Relaxed structures: Im-3m V(100) on I4/mmm WSi2(001)

9 cells of V(100) on 8 of WSi2(001), with [010] along [110]; the film is strained by +1.4% and +1.4% in the plane and −1.3% along its normal. The learned potential PET-MAD placed the film on the substrate, for up to three pairs of terminations. DFT then relaxed up to 6 Å on each side of the interface, with the rest of the substrate held and the rest of the film rigid, and the same atoms of each slab alone.

The interface (Si48V72W24), relaxed in r2SCAN+rVV10:
144
Lattice="6.4072 6.4072 0 -6.4072 6.4072 0 0 0 35.84" pbc="T T F"
Si -1.596 1.6 6.963
Si -4.8 4.804 6.963
Si -1.596 4.804 6.963
Si 1.607 4.804 6.963
Si -4.8 8.007 6.963
Si -1.596 8.007 6.963
Si 1.607 8.007 6.963
Si -1.596 11.211 6.963
W -3.201 3.203 8.239
W 0.003 3.203 8.239
W -6.405 6.407 8.239
W -3.201 6.407 8.239
W 0.003 6.407 8.239
W 3.206 6.407 8.239
W -3.201 9.61 8.239
W 0.003 9.61 8.239
Si -1.598 1.6 9.49
Si -4.802 4.804 9.49
Si -1.598 4.804 9.49
Si 1.605 4.804 9.49
Si -4.802 8.007 9.49
Si -1.598 8.007 9.49
Si 1.605 8.007 9.49
Si -1.598 11.211 9.49
Si -3.202 3.203 10.795
Si 0.001 3.203 10.795
Si -6.406 6.406 10.795
Si -3.202 6.406 10.795
Si 0.001 6.406 10.795
Si 3.205 6.406 10.795
Si -3.202 9.61 10.795
Si 0.001 9.61 10.795
W -1.602 1.602 12.085
W 1.602 1.602 12.085
W -4.805 4.805 12.085
W -1.602 4.805 12.085
W 1.602 4.805 12.085
W 4.805 4.805 12.085
W -1.602 8.009 12.085
W 1.602 8.009 12.085
Si -3.203 3.205 13.373
Si 0.001 3.181 13.39
Si -3.225 6.408 13.392
Si -0.002 6.407 13.378
Si 3.228 6.406 13.385
Si 6.406 6.407 13.405
Si -3.203 9.61 13.375
Si 0 9.634 13.388
Si -1.563 4.841 14.743
Si 1.57 4.843 14.733
Si -1.561 7.975 14.744
Si 1.573 7.976 14.725
Si -1.592 1.594 14.771
Si 1.597 1.596 14.768
Si -4.813 4.814 14.766
Si 4.813 4.812 14.773
W -3.203 3.205 15.848
W 3.204 3.204 15.851
W 0.013 3.293 15.978
W -3.123 6.407 15.99
W 3.101 6.414 15.956
W 6.402 6.405 15.983
W 0.021 9.517 15.969
W -0.004 6.407 16.392
Si -1.859 4.529 17.369
Si 1.876 4.567 17.363
Si -1.851 8.293 17.37
Si 1.865 8.251 17.355
Si -0.051 1.864 17.865
Si -4.566 6.412 17.867
Si 4.502 6.373 17.87
Si -0.093 10.932 17.866
V 2.224 2.252 18.537
V 2.199 10.569 18.533
V 4.16 8.61 18.717
V 4.153 4.186 18.811
V -0.003 4.259 18.833
V -2.167 6.407 18.813
V 0.001 8.546 18.843
V 2.122 6.41 18.863
V 6.389 6.402 19.309
V -2.161 4.255 20.091
V 2.132 4.264 20.131
V -2.155 8.548 20.12
V 2.139 8.554 20.106
V -0.015 6.404 20.161
V -4.201 6.404 20.337
V -0.004 2.212 20.352
V 4.189 6.41 20.381
V -0.001 10.6 20.361
V -2.112 6.405 21.645
V 2.168 2.176 21.689
V 4.222 4.232 21.723
V -0.01 4.305 21.661
V 2.091 6.411 21.688
V -0.006 8.507 21.67
V 4.221 8.585 21.696
V 2.169 10.635 21.679
V 6.404 6.409 21.861
V -2.157 4.261 23.146
V 0.002 2.182 23.207
V 2.142 4.258 23.166
V -4.231 6.41 23.194
V -0.007 6.409 23.184
V 4.228 6.414 23.227
V -2.157 8.555 23.159
V 2.145 8.563 23.155
V 0.005 10.639 23.213
V 0 0.005 24.621
V -2.136 2.14 24.621
V 2.136 2.14 24.621
V -4.272 4.276 24.621
V 0 4.276 24.621
V 4.271 4.276 24.621
V -2.136 6.412 24.621
V 2.136 6.412 24.621
V 0 8.547 24.621
V -0.001 2.139 26.128
V -2.136 4.275 26.128
V 2.135 4.275 26.128
V -4.272 6.411 26.128
V -0.001 6.411 26.128
V 4.271 6.41 26.128
V -2.136 8.546 26.128
V 2.135 8.546 26.128
V -0.001 10.682 26.128
V 2.134 2.136 27.612
V -0.002 4.272 27.612
V 4.27 4.272 27.612
V -2.138 6.408 27.612
V 2.134 6.407 27.612
V 6.405 6.407 27.612
V -0.002 8.543 27.612
V 4.27 8.543 27.612
V 2.134 10.679 27.612
V -0.004 2.133 28.915
V -2.139 4.269 28.915
V 2.132 4.269 28.915
V -4.275 6.405 28.915
V -0.004 6.405 28.915
V 4.268 6.405 28.915
V -2.139 8.54 28.915
V 2.132 8.54 28.915
V -0.003 10.676 28.915

The strained slab of Im-3m V(100) alone (V72), relaxed in r2SCAN+rVV10:
72
Lattice="6.4072 6.4072 0 -6.4072 6.4072 0 0 0 23.04" pbc="T T F"
V 2.126 2.135 6.534
V -0.01 4.271 6.534
V 4.262 4.271 6.534
V -2.146 6.407 6.534
V 2.126 6.407 6.534
V 6.397 6.407 6.534
V -0.01 8.542 6.534
V 4.262 8.542 6.534
V 2.126 10.678 6.534
V -0.009 2.137 7.802
V -2.144 4.273 7.802
V 2.127 4.273 7.802
V -4.28 6.409 7.802
V -0.008 6.409 7.802
V 4.263 6.409 7.802
V -2.144 8.545 7.802
V 2.127 8.545 7.802
V -0.009 10.68 7.802
V 2.128 2.139 9.278
V -0.008 4.274 9.278
V 4.264 4.274 9.278
V -2.143 6.41 9.278
V 2.128 6.41 9.278
V 6.4 6.41 9.278
V -0.008 8.546 9.278
V 4.264 8.546 9.278
V 2.128 10.682 9.278
V -0.006 2.14 10.797
V -2.142 4.276 10.797
V 2.13 4.276 10.797
V -4.277 6.412 10.797
V -0.006 6.412 10.797
V 4.265 6.412 10.797
V -2.142 8.547 10.797
V 2.13 8.547 10.797
V -0.006 10.683 10.797
V -0.005 0.005 12.229
V -2.141 2.141 12.229
V 2.131 2.141 12.229
V -4.277 4.277 12.229
V -0.005 4.277 12.229
V 4.266 4.277 12.229
V -2.141 6.412 12.229
V 2.13 6.412 12.229
V -0.005 8.548 12.229
V -0.006 2.14 13.736
V -2.142 4.275 13.736
V 2.13 4.275 13.736
V -4.277 6.411 13.736
V -0.006 6.411 13.736
V 4.266 6.411 13.736
V -2.142 8.547 13.736
V 2.13 8.547 13.736
V -0.006 10.682 13.736
V 2.129 2.137 15.219
V -0.007 4.272 15.219
V 4.264 4.272 15.219
V -2.143 6.408 15.219
V 2.129 6.408 15.219
V 6.4 6.408 15.219
V -0.007 8.544 15.219
V 4.264 8.544 15.219
V 2.129 10.68 15.219
V -0.009 2.134 16.523
V -2.144 4.27 16.523
V 2.127 4.269 16.523
V -4.28 6.405 16.523
V -0.009 6.405 16.523
V 4.263 6.405 16.523
V -2.144 8.541 16.523
V 2.127 8.541 16.523
V -0.009 10.677 16.523
